Relaxed structures: bilayer MoNCl3

The layers stand free in vacuum.

One layer alone (12 Cl, 4 Mo and 4 N atoms), relaxed in r2SCAN+rVV10:
20
Lattice="8.1338 0.0486 0 -1.4203 9.0028 0 0 0 27" pbc="T T F"
Cl 3.733 7.402 13.878
Cl 2.285 1.004 14.616
Cl 1.672 4.675 14.797
Cl 6.93 0.909 15.253
Cl 6.662 6.606 15.583
Mo 4.266 8.154 15.962
Cl 4.237 3.161 16.376
N 2.839 8.91 16.386
N 3.618 6.23 16.54
Mo 2.713 4.857 16.833
Mo 2.46 0.846 16.896
N 0.134 8.476 17.187
N 0.914 5.795 17.341
Cl 0.936 2.541 17.355
Mo -0.514 6.552 17.765
Cl 5.224 8.15 18.144
Cl 6.375 4.844 18.474
Cl 3.501 1.024 18.932
Cl 2.888 4.704 19.113
Cl 0.019 7.304 19.85
